Relaxed crystal structures

Ba3NbO6 (P1), relaxed in r2SCAN+rVV10:
{"group": "P1", "cell": {"a": 6.084, "b": 6.085, "c": 6.408, "alpha": 61.26, "beta": 61.31, "gamma": 61.27}, "sites": [["Ba", "1a", 0, 0, 0], ["Ba", "1a", 0.2204, 0.2686, 0.278], ["Ba", "1a", 0.4619, 0.5008, 0.5555], ["Nb", "1a", 0.7336, 0.7607, 0.7517], ["O", "1a", 0.4368, 0.9152, 0.614], ["O", "1a", 0.4537, 0.6167, 0.1019], ["O", "1a", 0.5199, 0.0156, 0.9578], ["O", "1a", 0.8649, 0.4541, 0.6509], ["O", "1a", 0.9111, -0.0042, 0.4687], ["O", "1a", 1.0019, 0.588, 0.9218]]}

Gd3FeO6 (Cmc21), relaxed in r2SCAN+rVV10:
{"group": "Cmc2_1", "cell": {"a": 8.941, "b": 11.216, "c": 5.483}, "sites": [["Gd", "4a", 0, 0.1034, 0], ["Gd", "8b", 0.1924, 0.3945, 0.0454], ["Fe", "4a", 0, 0.3083, 0.5761], ["O", "4a", 0, 0.2833, 0.2382], ["O", "4a", 0, 0.4609, 0.7244], ["O", "8b", 0.1572, 0.2377, 0.7533], ["O", "8b", 0.1603, 0.0153, 0.2733]]}

NaNb3O6 (Immm), relaxed in r2SCAN+rVV10:
{"group": "Immm", "cell": {"a": 6.489, "b": 7.094, "c": 10.289}, "sites": [["Na", "4e", 0.234, 0, 0], ["Nb", "4f", 0.2983, 0.5, 0], ["Nb", "8l", 0, 0.2289, 0.2797], ["O", "4i", 0, 0, 0.1723], ["O", "4j", 0.5, 0, 0.1658], ["O", "16o", 0.225, 0.3054, 0.1345]]}

SrPd3O6 (Cmmm), relaxed in r2SCAN+rVV10:
{"group": "Cmmm", "cell": {"a": 7.3, "b": 10.357, "c": 3.176}, "sites": [["Sr", "2a", 0, 0, 0], ["Pd", "2b", 0.5, 0, 0], ["Pd", "4f", 0.25, 0.25, 0.5], ["O", "4j", 0, 0.1754, 0.5], ["O", "8p", 0.2013, 0.3698, 0]]}
